Relaxed structures from a DFT study of gaseous WH5; name: tungsten pentahydride

They can include metastable forms and fragments. An ion may have rearranged or come apart. Learned potentials proposed many of the starting structures.

The neutral form of WH5 (5 H and 1 W atoms, doublet), relaxed in ωB97X-D3(BJ):
6
pbc="F F F"
W -0.121 -0.135 0.2
H -0.954 -1.056 -0.96
H 0.839 -0.225 -1.165
H 0.81 1.185 -0.227
H -1.002 1.265 0.585
H 0.427 -1.034 1.568

The cation of WH5 (5 H and 1 W atoms, charge +1, triplet), relaxed in ωB97X-D3(BJ):
6
pbc="F F F"
W -0.723 -0.392 -0.063
H 0.366 -1.645 -0.264
H 0.787 0.492 0.501
H 0.787 0.625 -0.321
H -0.608 0.688 -1.343
H -0.61 0.232 1.491

The anion of WH5 (5 H and 1 W atoms, charge -1, triplet), relaxed in ωB97X-D3(BJ):
6
pbc="F F F"
W 0.055 0.016 -0.142
H -1.059 -1.31 -0.207
H 0.724 -0.098 -1.888
H -0.64 1.606 -0.068
H -0.591 0.005 1.533
H 1.51 -0.219 0.772
